Relaxed structures from a DFT study of interstitial O near the interface of amorphous HfO2 on amorphous InGaZnO4

They can include metastable forms and reference structures, such as a clean host or a free molecule. Learned potentials proposed many of the starting structures, and made any amorphous part.

A periodic cell (Ga20Hf40In20O161Zn20, charge -1, net moment 1 μB), relaxed in r2SCAN:
261
Lattice="11 0 0 0 11 0 0 0 26.3517" pbc="T T T"
O 7.888 1.054 0.053
O 6.055 8.407 0.096
In 1.724 9.336 0.229
O 5.188 0.095 0.471
O 4.362 5.728 0.453
Ga 0.85 4.358 0.729
O 3.428 8.28 0.686
In 9.536 2.164 0.914
O 10.363 5.613 0.88
Zn 5.236 2.034 1.015
O 0.205 7.981 1.122
O 7.619 9.783 1.532
Zn 6.976 7.507 1.588
O 7.171 5.431 1.703
In 4.836 9.574 1.821
O 0.744 10.305 1.846
In 1.875 1.051 1.926
In 9.691 9.588 1.858
O 0.748 2.854 1.992
O 1.83 5.384 1.989
Zn 7.272 0.606 2.059
O 3.657 2.15 2.199
Ga 8.986 5.516 2.23
In 3.633 6.605 2.241
O 6.65 2.428 2.345
O 8.784 7.464 2.294
Ga 0.64 6.785 2.472
O 9.274 0.834 2.633
O 9.22 3.665 2.645
O 5.363 7.755 2.783
O 3.197 10.446 2.838
Zn 2.934 3.777 2.869
Zn 6.206 4.2 2.933
O 1.973 7.835 3.136
O 4.502 4.856 3.445
O 5.834 10.871 3.364
O 10.449 5.936 3.635
Ga 1.607 9.622 3.58
Zn 4.218 0.936 3.728
In 0.089 3.853 3.808
Zn 8.159 2.443 3.877
O 10.339 9.289 3.918
O 1.224 0.618 4.099
O 7.669 5.98 4.534
In 9.121 7.604 4.509
In 10.19 0.366 4.603
O 1.985 3.992 4.558
In 5.791 7.187 4.754
Ga 6.836 10.382 4.796
O 3.669 6.792 4.897
O 6.745 3.27 5.012
O 7.296 8.658 4.95
O 8.158 0.68 5.193
O 10.145 2.609 5.163
O 3.718 1.749 5.39
O 2.064 9.421 5.435
In 3.651 4.775 5.528
Ga 7.257 4.795 5.891
In 2.018 0.612 6.107
Zn 5.415 2.151 6.075
Ga 2.99 7.972 6.088
O 5.94 0.095 6.248
O 5.631 5.592 6.291
O 9.913 7.498 6.457
O 10.966 10.74 6.49
O 4.76 8.445 6.644
Zn 0.394 8.786 6.743
Ga 10.584 2.995 6.923
Ga 7.715 0.92 7.074
O 0.084 4.72 7.253
O 1.813 7.361 7.339
O 8.335 4.828 7.382
Ga 4.895 10.114 7.42
O 3.277 4.415 7.529
Ga 9.769 6.027 7.506
O 0.971 1.908 7.591
O 6.461 2.202 7.704
Zn 5.575 6.959 7.694
O 3.17 10.712 7.696
O 9.164 2.113 7.769
O 8.491 10.49 7.925
Zn 1.725 5.534 8.032
In 10.37 0.329 8.471
O 7.198 7.233 8.66
O 0.642 9.481 8.76
O 5.849 10.409 8.914
In 7.764 3.398 8.958
Zn 2.005 2.29 9.129
O 4.475 6.412 9.149
Ga 4.187 4.504 9.228
O 10.36 6.492 9.234
In 7.591 9.166 9.213
Ga 2.402 10.003 9.259
Zn 5.426 1.308 9.418
O 3.91 2.655 9.539
Ga 10.966 8.181 9.903
O 6.083 4.472 9.974
O 2.382 5.327 10.019
O 3.658 8.896 10.001
O 2.017 0.486 10.203
O 9.875 0.793 10.418
O 7.026 1.959 10.369
Ga 3.157 7.087 10.433
O 9.34 8.789 10.429
O 9.095 3.864 10.528
In 6.309 6.588 10.53
Ga 9.665 5.595 10.71
O 1.321 2.749 10.931
O 1.418 7.814 10.97
O 6.51 8.768 11.039
O 4.843 0.536 11.171
Ga 4.878 9.711 11.254
Zn 0.493 0.618 11.474
In 8.056 0.602 11.515
In 3.298 1.827 11.555
Ga 1.702 4.406 11.603
O 8.188 6.296 11.551
Zn 6.646 3.352 11.738
O 4.51 6.696 11.732
O 0.016 5.204 11.9
O 3.483 3.947 12.126
In 8.679 8.257 12.408
In 9.775 3.227 12.492
O 0.749 10.068 12.646
O 8.911 10.266 12.806
O 7.899 2.195 12.949
Ga 4.399 5.309 12.892
Ga 1.183 8.319 12.858
O 4.181 9.309 12.921
O 10.829 1.61 13.174
O 6.125 4.547 13.161
O 6.729 10.712 13.192
O 10.514 7.518 13.293
O 2.759 1.164 13.435
O 2.117 6.752 13.429
O 1.22 3.971 13.636
Zn 7.704 5.796 13.715
O 7.274 7.645 13.755
Zn 5.833 8.845 13.837
Zn 10.408 10.71 13.931
O 9.405 4.669 13.984
Hf 0.297 5.781 14.121
Zn 3.14 10.377 14.129
Hf 1.406 2.182 14.484
Hf 7.208 1.038 14.721
O 4.281 5.619 14.726
O 1.856 8.869 14.826
O 5.526 2.328 15.163
Hf 3.096 7.289 15.298
Hf 5.633 4.309 15.435
O 8.791 10.979 15.361
O 0.535 0.314 15.507
O 4.834 8.358 15.515
O 7.332 5.236 15.668
O 8.362 2.485 15.756
O 1.703 5.803 15.813
O 2.807 2.679 15.935
O 10.246 6.061 15.894
O 5.939 10.919 15.913
O 0.046 2.81 15.965
O 3.158 10.84 16.083
Hf 9.18 4.334 16.174
Hf 9.858 1.197 16.529
Hf 4.417 1.283 16.604
Hf 1.298 9.786 16.711
O 7.547 7.877 16.947
O 10.809 8.295 17.149
Hf 5.988 9.151 17.051
O 2.448 7.913 17.205
O 5.372 4.407 17.381
Hf 0.624 6.46 17.422
Hf 1.702 3.349 17.547
O 10.867 4.389 17.677
O 10.282 10.632 17.797
O 8.306 4.663 17.971
O 5.827 1.582 18.085
O 5.157 7.551 18.094
Hf 9.015 8.736 18.141
Hf 6.768 6.151 18.165
O 9.258 1.976 18.327
O 3.419 2.311 18.343
O 7.54 10.139 18.353
O 2.107 10.311 18.427
O 2.099 5.165 18.572
O 4.883 10.107 18.581
O 0.942 1.992 18.751
Hf 3.503 8.568 19.052
Hf 5.203 3.3 19.186
Hf 9.787 3.763 19.289
O 10.583 6.218 19.332
O 8.128 7.211 19.277
Hf 6.269 0.322 19.724
Hf 9.807 0.443 19.664
Hf 2.55 0.864 19.747
O 5.826 5.349 19.748
O 1.654 7.811 19.743
O 9.985 9.126 19.94
O 6.815 2.568 20.22
O 4.545 1.317 20.436
Hf 1.361 5.802 20.37
O 8.62 4.775 20.539
O 8.126 0.111 20.741
O 0.559 0.229 20.701
O 0.374 4.09 20.74
O 4.24 7.659 20.719
O 2.963 9.966 20.672
O 9.697 2.211 20.789
O 4.135 3.881 20.815
Hf 9.252 6.656 20.942
Hf 0.791 9.156 21.077
O 2.263 2.067 21.422
O 5.986 9.981 21.479
Hf 4.658 5.769 21.595
Hf 7.519 3.602 21.784
O 0.133 7.073 21.778
Hf 0.372 2.308 21.903
O 7.935 7.849 21.883
O 2.524 5.955 21.994
Hf 4.117 2.376 22.343
O 6.492 5.257 22.309
Hf 4.178 9.255 22.287
Hf 7.9 9.808 22.346
O 2.078 8.708 22.642
O 10.087 9.598 22.559
O 4.008 0.26 22.868
O 6.155 2.463 22.915
O 8.923 5.624 22.875
O 5.088 7.424 23.131
O 4.142 4.325 23.231
O 8.721 2.914 23.273
O 0.598 0.859 23.473
Hf 1.516 6.976 23.458
O 0.406 3.448 23.556
Hf 7.231 6.764 23.588
O 8.507 0.164 23.964
O 7.264 8.813 24.096
O 3.258 2.161 24.327
Hf 9.674 4.443 24.378
Hf 10.38 10.453 24.371
O 3.951 9.295 24.542
O 6.113 0.334 24.576
Hf 7.32 2.004 24.583
O 0.072 6.049 24.61
O 2.931 6.353 24.717
Hf 4.117 0.273 24.887
O 5.881 5.857 24.908
O 0.591 8.658 24.891
Hf 1.192 2.081 25.027
Hf 3.981 4.36 25.193
O 8.472 6.39 25.268
Hf 4.557 7.426 25.337
O 8.214 3.628 25.624
O 5.551 3.087 25.759
Hf 7.248 10.036 25.785
O 10.786 0.816 25.934
O 10.721 3.348 25.943
Hf 10.139 7.307 25.873
O 9.284 9.286 25.899
O 2.238 3.713 26.028
O 2.372 0.411 26.125
Zn 6.802 4.816 26.269

A periodic cell (Ga20Hf40In20O161Zn20, charge -1, net moment 1 μB), relaxed in r2SCAN:
261
Lattice="11 0 0 0 11 0 0 0 26.3517" pbc="T T T"
O 7.856 1.052 0.065
O 6.029 8.4 0.143
In 1.712 9.326 0.248
O 4.36 5.71 0.433
O 5.171 0.095 0.454
Ga 0.859 4.352 0.731
O 3.418 8.267 0.676
In 9.502 2.181 0.898
O 10.355 5.599 0.864
Zn 5.222 2.031 1.014
O 0.191 7.963 1.151
O 7.62 9.797 1.549
Zn 6.931 7.485 1.64
O 7.152 5.429 1.721
In 4.846 9.572 1.82
In 1.867 1.074 1.895
In 9.679 9.549 1.89
O 0.731 10.307 1.864
O 0.734 2.863 1.992
O 1.816 5.383 2.019
Zn 7.266 0.617 2.092
O 3.642 2.189 2.205
Ga 8.985 5.523 2.207
In 3.638 6.581 2.218
O 6.626 2.442 2.338
O 8.745 7.452 2.33
Ga 0.654 6.804 2.528
O 9.217 3.688 2.631
O 9.242 0.9 2.687
O 5.314 7.756 2.838
O 3.211 10.508 2.773
Zn 2.953 3.793 2.962
Zn 6.196 4.197 2.979
O 2 7.856 3.157
O 5.834 10.883 3.389
O 4.505 4.885 3.498
Ga 1.68 9.667 3.56
Zn 4.23 0.981 3.728
O 10.435 5.947 3.652
In 0.076 3.857 3.798
Zn 8.193 2.45 3.874
O 10.262 9.284 3.952
O 1.222 0.645 4.095
In 9.049 7.59 4.548
In 10.204 0.353 4.631
O 1.953 3.987 4.627
O 7.573 5.974 4.618
In 5.705 7.13 4.823
Ga 6.806 10.361 4.841
O 6.782 3.238 5.021
O 3.601 6.708 5.013
O 7.217 8.624 4.986
O 10.126 2.655 5.188
O 8.178 0.607 5.275
O 3.744 1.832 5.409
O 2.252 9.536 5.354
In 3.584 4.704 5.691
Ga 7.21 4.756 5.959
In 2.055 0.61 6.104
Zn 5.487 2.082 6.093
Ga 2.946 8.013 6.074
O 5.873 0.056 6.264
O 5.547 5.467 6.423
O 9.81 7.52 6.513
O 0.013 10.733 6.528
O 4.729 8.362 6.714
Ga 10.613 3.089 6.931
Zn 0.259 8.804 6.878
Ga 7.854 0.921 7.128
O 1.724 7.489 7.305
O 0.045 4.808 7.411
O 8.317 4.829 7.427
Ga 4.855 10.058 7.435
O 1.022 1.964 7.529
Ga 9.688 6.092 7.626
O 6.573 2.167 7.702
O 3.138 10.672 7.745
O 9.261 2.138 7.809
O 3.132 4.405 7.776
Zn 5.484 6.89 7.813
Zn 1.684 5.737 8.145
O 8.584 10.564 8.126
In 10.516 0.462 8.549
O 7.173 7.207 8.696
Zn 2.244 2.759 8.759
O 0.555 9.511 8.844
O 5.854 10.304 8.91
In 7.82 3.393 9.019
In 7.601 9.129 9.247
O 4.479 6.313 9.349
Ga 2.36 9.937 9.294
Zn 5.598 1.218 9.39
O 4.111 2.531 9.386
Ga 4.405 4.407 9.445
O 10.197 6.748 9.35
O 3.68 8.833 9.954
O 6.227 4.446 10.064
O 1.913 5.86 10.085
Ga 10.878 8.368 10.147
O 1.996 0.33 10.353
O 7.16 1.896 10.38
O 10.062 0.992 10.522
O 9.192 3.957 10.468
O 1.546 2.868 10.606
In 6.376 6.571 10.62
Ga 3.163 7.145 10.625
O 9.254 9.102 10.669
Ga 9.645 5.697 10.781
O 6.508 8.748 11.085
O 4.999 0.509 11.168
O 1.39 8.187 11.187
Ga 4.905 9.714 11.157
In 3.312 1.699 11.344
O 3.6 4.479 11.27
In 8.279 0.534 11.425
Ga 1.655 4.499 11.395
Zn 0.59 0.487 11.644
O 8.244 6.472 11.642
Zn 6.418 3.035 11.929
O 10.956 5.136 11.953
O 4.616 6.789 11.964
In 9.741 3.185 12.386
O 4.495 2.995 12.604
In 8.709 8.529 12.68
O 0.002 9.92 12.7
Ga 4.508 5.084 12.777
O 4.23 9.343 12.833
O 7.955 2.136 12.94
Ga 1.02 8.394 13.052
O 2.59 0.857 13.213
O 10.981 1.73 13.19
O 6.313 4.653 13.198
O 8.025 10.519 13.171
O 1.645 4.047 13.343
O 10.427 7.406 13.4
O 1.989 6.763 13.473
Zn 5.539 8.123 13.457
Zn 7.824 5.845 13.647
O 7.297 7.672 13.881
O 9.418 4.587 13.976
Hf 0.284 5.654 14.067
Zn 3.319 10.313 14.194
Zn 10.602 10.948 14.179
Hf 1.756 2.308 14.283
O 4.164 5.436 14.588
Hf 7.673 0.972 14.745
O 1.845 8.897 14.794
O 5.939 2.297 15.137
Hf 2.978 7.085 15.245
Hf 5.631 4.263 15.336
O 4.722 8.09 15.299
O 9.263 0.03 15.534
O 0.928 0.329 15.646
O 3.207 2.686 15.741
O 7.268 5.311 15.716
O 8.765 2.457 15.77
O 0.517 2.855 15.775
O 1.694 5.533 15.842
O 6.38 10.872 15.843
O 10.255 6.041 15.852
O 3.818 10.632 16.055
Hf 9.08 4.418 16.166
Hf 4.722 1.315 16.511
Hf 10.355 1.364 16.722
Hf 5.696 9.135 16.719
Hf 1.178 9.646 16.777
O 7.394 8.13 16.962
O 2.306 7.79 17.12
O 10.707 8.215 17.172
Hf 1.888 3.407 17.324
O 5.364 4.329 17.309
Hf 0.572 6.365 17.415
O 10.822 4.245 17.571
O 4.983 7.44 17.907
O 10.483 10.603 17.881
O 8.255 4.669 17.982
O 5.913 1.519 18.095
Hf 6.662 6.166 18.085
Hf 8.953 8.782 18.139
O 3.492 2.323 18.246
O 1.05 1.877 18.299
O 2.294 10.235 18.279
O 9.334 1.98 18.373
O 2.07 5.144 18.529
O 5.099 9.934 18.58
O 7.941 10.433 18.66
Hf 3.511 8.501 19.008
Hf 5.222 3.277 19.151
O 8.069 7.197 19.175
Hf 9.776 3.825 19.287
O 10.563 6.077 19.282
Hf 2.542 0.846 19.603
Hf 9.585 0.438 19.673
O 5.777 5.355 19.673
O 1.631 7.781 19.697
Hf 6.271 0.254 19.79
O 9.933 8.858 19.998
O 6.819 2.572 20.207
O 4.527 1.282 20.364
Hf 1.354 5.757 20.354
O 8.61 4.823 20.548
O 0.473 0.195 20.556
O 2.94 9.959 20.603
O 0.434 3.993 20.654
O 4.224 7.63 20.678
O 9.638 2.246 20.813
O 4.133 3.851 20.776
Hf 9.226 6.742 20.873
O 8.054 0.21 21.004
Hf 0.753 9.139 21.032
O 2.237 1.995 21.308
O 5.949 9.916 21.482
Hf 4.65 5.738 21.575
O 0.129 6.995 21.74
Hf 7.552 3.567 21.771
Hf 0.357 2.243 21.864
O 7.884 7.832 21.883
O 2.519 5.93 21.97
Hf 4.096 2.341 22.293
O 6.479 5.217 22.275
Hf 4.137 9.23 22.252
Hf 7.857 9.784 22.432
O 2.035 8.689 22.595
O 10.057 9.562 22.569
O 3.99 0.236 22.834
O 6.126 2.442 22.886
O 8.909 5.603 22.879
O 5.053 7.391 23.1
O 4.117 4.296 23.197
O 8.678 2.887 23.324
O 0.589 0.817 23.444
Hf 1.503 6.952 23.434
O 0.377 3.407 23.509
Hf 7.227 6.714 23.567
O 8.492 0.092 24.043
O 7.217 8.749 24.147
O 3.227 2.135 24.28
Hf 9.652 4.432 24.382
Hf 10.381 10.419 24.382
O 3.931 9.276 24.513
O 6.099 0.301 24.554
Hf 7.258 2.01 24.603
O 0.071 6.03 24.595
O 2.93 6.343 24.697
Hf 4.1 0.254 24.862
O 5.87 5.833 24.89
O 0.595 8.636 24.901
Hf 1.171 2.075 24.993
Hf 3.971 4.35 25.161
O 8.474 6.358 25.27
Hf 4.558 7.423 25.316
O 5.534 3.056 25.723
O 8.203 3.616 25.667
Hf 7.251 10.029 25.806
O 10.77 0.815 25.919
O 10.728 3.346 25.93
Hf 10.141 7.28 25.878
O 9.283 9.25 25.924
O 2.234 3.701 26.009
O 2.357 0.401 26.109
Zn 6.793 4.827 26.281

A periodic cell (Ga20Hf40In20O161Zn20), relaxed in r2SCAN:
261
Lattice="11 0 0 0 11 0 0 0 26.3517" pbc="T T T"
O 7.884 1.051 0.045
O 6.059 8.412 0.088
In 1.726 9.342 0.223
O 4.366 5.734 0.448
O 5.188 0.1 0.466
Ga 0.863 4.363 0.728
O 3.432 8.287 0.682
In 9.523 2.182 0.898
O 10.376 5.623 0.884
Zn 5.237 2.04 1.002
O 0.212 7.991 1.114
O 7.626 9.788 1.527
Zn 6.984 7.518 1.583
O 7.18 5.442 1.693
In 4.84 9.581 1.819
In 9.697 9.593 1.849
O 0.747 10.317 1.84
In 1.883 1.06 1.918
O 0.764 2.865 1.995
O 1.84 5.39 1.99
Zn 7.268 0.608 2.053
O 3.665 2.16 2.196
Ga 8.993 5.528 2.231
In 3.638 6.614 2.236
O 6.652 2.437 2.332
O 8.793 7.475 2.288
Ga 0.646 6.792 2.464
O 9.264 0.862 2.634
O 9.23 3.678 2.643
O 5.371 7.764 2.777
O 3.203 10.455 2.832
Zn 2.938 3.783 2.874
Zn 6.202 4.211 2.903
O 1.977 7.842 3.135
O 4.509 4.867 3.445
O 5.846 10.877 3.377
O 10.458 5.949 3.637
Ga 1.611 9.63 3.571
Zn 4.229 0.945 3.714
Zn 8.158 2.452 3.848
In 0.101 3.865 3.802
O 10.345 9.306 3.91
O 1.234 0.627 4.093
O 7.679 5.998 4.52
In 9.134 7.62 4.502
In 10.199 0.387 4.584
O 1.996 4.003 4.571
In 5.806 7.199 4.746
Ga 6.848 10.393 4.811
O 3.687 6.808 4.9
O 6.768 3.277 5.006
O 7.309 8.669 4.964
O 8.177 0.686 5.213
O 10.184 2.625 5.178
O 3.736 1.746 5.386
O 2.078 9.433 5.431
In 3.665 4.791 5.526
Ga 7.271 4.812 5.869
In 2.035 0.62 6.09
Zn 5.431 2.165 6.058
Ga 3.008 7.99 6.085
O 5.967 0.101 6.279
O 5.645 5.6 6.291
O 9.93 7.518 6.453
O 10.974 10.732 6.469
O 4.769 8.463 6.659
Zn 0.418 8.786 6.736
Ga 10.617 3.02 6.931
Ga 7.731 0.96 7.077
O 0.094 4.74 7.325
O 1.835 7.384 7.348
O 8.349 4.872 7.367
Ga 4.896 10.131 7.43
O 3.29 4.431 7.536
Ga 9.788 6.065 7.52
O 0.993 1.904 7.604
O 6.463 2.236 7.691
Zn 5.568 6.964 7.695
O 3.167 10.725 7.703
O 9.183 2.146 7.769
Zn 1.753 5.561 8.037
O 8.472 10.569 8.034
In 10.415 0.345 8.41
O 7.199 7.25 8.656
O 0.649 9.496 8.781
In 7.766 3.465 8.908
O 5.798 10.411 8.968
Zn 2.012 2.254 9.167
Ga 4.194 4.512 9.222
O 4.475 6.424 9.17
In 7.563 9.174 9.236
O 10.337 6.564 9.263
Ga 2.417 9.991 9.256
Zn 5.439 1.327 9.426
O 3.921 2.659 9.563
O 6.084 4.48 9.973
Ga 10.956 8.243 9.966
O 3.661 8.894 10.029
O 2.394 5.338 10.053
O 2.118 0.449 10.278
O 7.067 2 10.294
O 10.105 0.841 10.375
O 9.094 3.843 10.539
In 6.299 6.589 10.522
Ga 3.154 7.098 10.479
O 9.328 8.892 10.491
Ga 9.677 5.578 10.694
O 1.343 2.727 10.957
O 1.411 7.855 11.034
O 6.491 8.731 11.048
Ga 4.909 9.748 11.226
O 4.971 0.587 11.265
In 8.313 0.771 11.295
O 8.194 6.282 11.516
Zn 0.634 0.562 11.566
In 3.36 1.824 11.586
Ga 1.714 4.392 11.606
Zn 6.682 3.346 11.713
O 4.512 6.684 11.768
O 0.02 5.184 11.893
O 3.466 3.913 12.195
In 8.699 8.202 12.396
In 9.873 3.241 12.497
O 0.266 9.913 12.576
O 8.268 10.288 12.747
O 7.894 2.116 12.91
Ga 4.428 5.272 12.892
Ga 1.094 8.303 12.929
O 4.253 9.331 12.91
O 10.751 1.525 13.172
O 6.144 4.508 13.157
O 10.454 7.43 13.341
O 2.623 1.018 13.356
O 2.065 6.703 13.445
O 6.962 10.469 13.389
O 1.133 3.875 13.629
Zn 7.731 5.729 13.711
O 7.326 7.574 13.764
Zn 5.786 8.604 13.798
O 9.388 4.616 13.997
Zn 10.226 10.695 13.954
Hf 0.291 5.715 14.148
Zn 3.266 10.337 14.185
Hf 1.378 2.086 14.504
Hf 7.198 1.095 14.719
O 4.286 5.617 14.719
O 1.847 8.876 14.739
O 5.495 2.327 15.143
Hf 3.058 7.251 15.281
O 8.823 10.984 15.281
O 0.533 0.309 15.516
Hf 5.621 4.306 15.452
O 4.794 8.329 15.498
O 7.326 5.21 15.675
O 8.32 2.45 15.784
O 1.694 5.748 15.828
O 2.78 2.63 15.907
O 0.001 2.797 15.948
O 10.233 6.025 15.909
O 5.932 10.924 15.869
O 3.161 10.812 16.084
Hf 9.172 4.312 16.202
Hf 9.856 1.186 16.538
Hf 4.416 1.266 16.614
Hf 1.276 9.769 16.708
O 7.529 7.868 16.932
Hf 5.973 9.148 17.026
O 10.79 8.278 17.13
O 2.417 7.91 17.163
O 5.346 4.402 17.383
Hf 0.61 6.445 17.438
Hf 1.7 3.344 17.537
O 10.861 4.364 17.683
O 10.266 10.614 17.779
O 8.294 4.652 17.982
O 5.832 1.583 18.067
O 5.147 7.555 18.082
Hf 8.998 8.723 18.134
Hf 6.76 6.149 18.17
O 9.257 1.967 18.326
O 3.416 2.307 18.325
O 7.518 10.128 18.319
O 2.078 10.3 18.412
O 4.861 10.12 18.538
O 2.094 5.155 18.569
O 0.94 1.977 18.724
Hf 3.498 8.562 19.044
Hf 5.197 3.293 19.189
Hf 9.787 3.753 19.306
O 10.577 6.203 19.328
O 8.123 7.203 19.271
Hf 6.266 0.318 19.714
Hf 9.812 0.431 19.663
Hf 2.547 0.855 19.738
O 5.822 5.343 19.746
O 1.648 7.798 19.715
O 9.982 9.122 19.923
O 6.813 2.558 20.211
O 4.543 1.317 20.416
Hf 1.362 5.793 20.375
O 8.621 4.769 20.549
O 2.968 9.96 20.648
O 8.123 0.1 20.716
O 0.565 0.219 20.691
O 0.376 4.079 20.735
O 4.234 7.656 20.705
O 9.704 2.194 20.789
O 4.13 3.88 20.813
Hf 9.249 6.653 20.949
Hf 0.788 9.146 21.065
O 2.262 2.061 21.403
O 5.982 9.982 21.457
Hf 4.654 5.77 21.599
Hf 7.5 3.599 21.781
O 0.136 7.072 21.765
Hf 0.376 2.296 21.906
O 7.928 7.852 21.87
O 2.523 5.958 21.993
Hf 4.112 2.374 22.341
O 6.491 5.259 22.307
Hf 4.177 9.254 22.279
Hf 7.898 9.81 22.338
O 10.085 9.6 22.543
O 2.078 8.709 22.623
O 4.006 0.256 22.855
O 6.145 2.456 22.906
O 8.93 5.643 22.876
O 5.086 7.427 23.12
O 4.141 4.326 23.227
O 8.704 2.929 23.271
O 0.605 0.855 23.467
Hf 1.517 6.984 23.462
O 0.4 3.444 23.55
Hf 7.234 6.769 23.584
O 8.507 0.166 23.951
O 7.267 8.814 24.085
O 3.257 2.157 24.315
Hf 9.677 4.444 24.376
Hf 10.378 10.454 24.362
O 3.945 9.294 24.532
O 6.111 0.331 24.568
Hf 7.31 2.007 24.584
O 0.073 6.051 24.604
O 2.933 6.358 24.712
Hf 4.115 0.271 24.879
O 5.882 5.861 24.901
O 0.594 8.658 24.88
Hf 1.194 2.083 25.026
Hf 3.989 4.365 25.191
O 8.472 6.382 25.272
Hf 4.559 7.432 25.336
O 8.229 3.618 25.637
O 5.561 3.088 25.743
Hf 7.252 10.038 25.779
O 10.777 0.823 25.923
O 10.732 3.358 25.942
Hf 10.142 7.308 25.871
O 9.286 9.286 25.889
O 2.248 3.712 26.024
O 2.371 0.417 26.119
Zn 6.826 4.833 26.255
